Relaxed structures: Pca21 PtGeSe(010) on Fm-3m KF(100)

2 cells of PtGeSe(010) on 5 of KF(100), with [10-1] along [01-3]; the film is strained by −1.8% and −2.3% in the plane and +1.5% along its normal. The learned potential PET-MAD placed the film on the substrate, for up to three pairs of terminations. DFT then relaxed up to 6 Å on each side of the interface, with the rest of the substrate held and the rest of the film rigid, and the same atoms of each slab alone.

The interface (35 F, 32 Ge, 35 K, 32 Pt and 32 Se atoms), relaxed in r2SCAN+rVV10:
166
Lattice="3.7311 7.4622 0 -7.4622 3.7311 0 0 0 56" pbc="T T F"
K 0 0 6.917
F -1.866 1.864 6.939
K -3.731 3.731 6.917
K 0 3.731 6.917
F -5.597 5.595 6.939
F -1.866 5.595 6.939
F 1.865 5.595 6.939
K -3.731 7.462 6.917
K 0 7.462 6.917
F -1.866 9.326 6.939
F 0.004 0.005 9.551
K -1.857 1.873 9.563
F -3.728 3.736 9.551
F 0.004 3.737 9.551
K -5.588 5.604 9.563
K -1.857 5.604 9.563
K 1.875 5.604 9.563
F -3.728 7.468 9.551
F 0.004 7.468 9.551
K -1.857 9.335 9.563
K 0 0 12.207
F -1.866 1.866 12.207
K -3.731 3.731 12.207
K 0 3.731 12.207
F -5.597 5.597 12.207
F -1.866 5.597 12.207
F 1.866 5.597 12.207
K -3.731 7.462 12.207
K 0 7.462 12.207
F -1.866 9.328 12.207
F 0 0 14.845
K -1.866 1.866 14.845
F -3.731 3.731 14.845
F 0 3.731 14.845
K -5.597 5.597 14.845
K -1.866 5.597 14.845
K 1.866 5.597 14.845
F -3.731 7.462 14.845
F 0 7.462 14.845
K -1.866 9.328 14.845
K 0 0 17.484
F -1.866 1.866 17.484
K -3.731 3.731 17.484
K 0 3.731 17.484
F -5.597 5.597 17.484
F -1.866 5.597 17.484
F 1.866 5.597 17.484
K -3.731 7.462 17.484
K 0 7.462 17.484
F -1.866 9.328 17.484
K -1.867 1.863 20.13
F -3.741 3.716 20.143
F -0.001 3.73 20.138
K -5.599 5.589 20.125
K -1.879 5.586 20.126
K 1.86 5.592 20.132
F -3.739 7.462 20.129
F -0.007 7.456 20.13
F 3.726 7.453 20.124
K -1.872 9.32 20.134
F -1.852 1.865 22.739
F -5.605 5.586 22.723
F -1.909 5.577 22.725
K -0.018 7.448 22.749
K 3.719 7.46 22.748
K -3.748 3.704 22.793
K -0.002 3.734 22.773
F 1.855 5.611 22.768
K -3.748 7.453 22.762
F -1.887 9.298 22.772
Se -5.987 3.803 25.845
Se -0.389 5.67 25.84
Se -5.333 7.128 25.838
Se 0.256 9.003 25.847
Pt -0.281 3.347 26.792
Pt -4.031 5.209 26.79
Pt 1.563 7.073 26.79
Pt -2.147 8.948 26.787
Ge -0.204 0.978 27.373
Ge -2.67 3.268 27.376
Ge -2.068 6.577 27.368
Ge -4.541 8.859 27.368
Ge 0.144 4.256 28.981
Ge -4.918 5.677 28.981
Ge 0.679 7.542 28.978
Ge -1.722 9.85 28.978
Pt -3.117 2.395 29.658
Pt -6.79 4.281 29.657
Pt -1.194 6.147 29.655
Pt -4.983 7.993 29.657
Se -0.722 2.498 30.447
Se -3.171 4.791 30.447
Se 2.425 6.656 30.447
Se -2.589 8.094 30.446
Se -5.972 3.852 32.108
Se -0.375 5.718 32.108
Se -5.375 7.156 32.114
Se 0.222 9.022 32.114
Pt -0.326 3.305 32.892
Pt -3.98 5.201 32.894
Pt 1.617 7.067 32.894
Pt -2.192 8.902 32.892
Ge -0.231 0.974 33.617
Ge -2.659 3.282 33.624
Ge -2.096 6.571 33.617
Ge -4.525 8.879 33.624
Ge 0.139 4.216 35.126
Ge -4.893 5.639 35.13
Ge 0.703 7.504 35.13
Ge -1.726 9.812 35.126
Pt -3.124 2.371 35.858
Pt -6.779 4.27 35.854
Pt -1.183 6.136 35.854
Pt -4.989 7.967 35.858
Se -0.712 2.494 36.636
Se -3.172 4.78 36.639
Se 2.424 6.645 36.639
Se -2.578 8.091 36.636
Se -5.972 3.852 38.291
Se -0.375 5.718 38.291
Se -5.375 7.156 38.297
Se 0.222 9.022 38.297
Pt -0.326 3.305 39.075
Pt -3.98 5.201 39.077
Pt 1.617 7.067 39.077
Pt -2.192 8.902 39.075
Ge -0.231 0.974 39.8
Ge -2.659 3.282 39.807
Ge -2.096 6.571 39.8
Ge -4.525 8.879 39.807
Ge 0.139 4.216 41.309
Ge -4.893 5.639 41.314
Ge 0.703 7.504 41.314
Ge -1.726 9.812 41.309
Pt -3.124 2.371 42.041
Pt -6.779 4.27 42.037
Pt -1.183 6.136 42.037
Pt -4.989 7.967 42.041
Se -0.712 2.494 42.82
Se -3.172 4.78 42.821
Se 2.424 6.645 42.821
Se -2.578 8.091 42.82
Se -5.965 3.865 44.477
Se -0.368 5.73 44.477
Se -5.392 7.162 44.481
Se 0.204 9.028 44.481
Pt -0.326 3.339 45.26
Pt -3.992 5.226 45.262
Pt 1.604 7.092 45.262
Pt -2.192 8.936 45.26
Ge -0.246 1.017 45.95
Ge -2.664 3.322 45.952
Ge -2.112 6.614 45.95
Ge -4.529 8.919 45.952
Ge 0.118 4.234 47.562
Ge -4.884 5.676 47.561
Ge 0.713 7.542 47.561
Ge -1.748 9.83 47.562
Pt -3.089 2.454 48.143
Pt -6.846 4.311 48.142
Pt -1.249 6.177 48.142
Pt -4.955 8.051 48.143
Se -0.699 2.519 49.076
Se -3.207 4.794 49.076
Se 2.39 6.659 49.076
Se -2.565 8.116 49.076

The strained slab of Pca21 PtGeSe(010) alone (32 Ge, 32 Pt and 32 Se atoms), relaxed in r2SCAN+rVV10:
96
Lattice="3.7311 7.4622 0 -7.4622 3.7311 0 0 0 38.4" pbc="T T F"
Se -6.001 3.797 7.566
Se -0.404 5.662 7.566
Se -5.341 7.126 7.567
Se 0.256 8.992 7.567
Pt -0.288 3.344 8.528
Pt -4.043 5.201 8.527
Pt 1.554 7.067 8.527
Pt -2.153 8.941 8.528
Ge -0.208 0.97 9.108
Ge -2.682 3.254 9.11
Ge -2.073 6.566 9.108
Ge -4.548 8.851 9.109
Ge 0.142 4.236 10.719
Ge -4.921 5.658 10.718
Ge 0.676 7.523 10.718
Ge -1.723 9.833 10.719
Pt -3.119 2.377 11.393
Pt -6.793 4.262 11.391
Pt -1.197 6.128 11.391
Pt -4.985 7.973 11.393
Se -0.724 2.477 12.182
Se -3.173 4.77 12.182
Se 2.424 6.636 12.182
Se -2.59 8.074 12.182
Se -5.971 3.825 13.842
Se -0.375 5.69 13.842
Se -5.374 7.129 13.848
Se 0.223 8.995 13.848
Pt -0.326 3.278 14.626
Pt -3.98 5.174 14.628
Pt 1.617 7.04 14.628
Pt -2.191 8.875 14.626
Ge -0.23 0.947 15.351
Ge -2.659 3.255 15.358
Ge -2.096 6.544 15.351
Ge -4.524 8.852 15.358
Ge 0.14 4.189 16.86
Ge -4.893 5.612 16.864
Ge 0.704 7.477 16.864
Ge -1.726 9.785 16.86
Pt -3.123 2.344 17.591
Pt -6.779 4.243 17.587
Pt -1.182 6.109 17.587
Pt -4.989 7.94 17.591
Se -0.712 2.467 18.37
Se -3.172 4.753 18.372
Se 2.425 6.618 18.372
Se -2.577 8.064 18.37
Se -5.971 3.825 20.025
Se -0.375 5.69 20.025
Se -5.374 7.129 20.031
Se 0.223 8.995 20.031
Pt -0.326 3.278 20.809
Pt -3.98 5.174 20.811
Pt 1.617 7.04 20.811
Pt -2.191 8.875 20.809
Ge -0.23 0.947 21.534
Ge -2.659 3.255 21.541
Ge -2.096 6.544 21.534
Ge -4.524 8.852 21.541
Ge 0.14 4.189 23.043
Ge -4.893 5.612 23.047
Ge 0.704 7.477 23.047
Ge -1.726 9.785 23.043
Pt -3.123 2.344 23.774
Pt -6.779 4.243 23.77
Pt -1.182 6.109 23.77
Pt -4.989 7.94 23.774
Se -0.712 2.467 24.553
Se -3.172 4.753 24.555
Se 2.425 6.618 24.555
Se -2.577 8.064 24.553
Se -5.964 3.838 26.211
Se -0.368 5.703 26.211
Se -5.392 7.135 26.215
Se 0.205 9.001 26.215
Pt -0.326 3.312 26.994
Pt -3.992 5.199 26.995
Pt 1.605 7.065 26.995
Pt -2.191 8.909 26.994
Ge -0.246 0.99 27.684
Ge -2.663 3.295 27.686
Ge -2.112 6.586 27.684
Ge -4.529 8.892 27.686
Ge 0.118 4.207 29.296
Ge -4.883 5.649 29.295
Ge 0.713 7.514 29.295
Ge -1.748 9.803 29.296
Pt -3.089 2.427 29.877
Pt -6.845 4.284 29.876
Pt -1.249 6.15 29.876
Pt -4.955 8.024 29.877
Se -0.699 2.492 30.81
Se -3.206 4.767 30.81
Se 2.39 6.632 30.81
Se -2.564 8.089 30.81
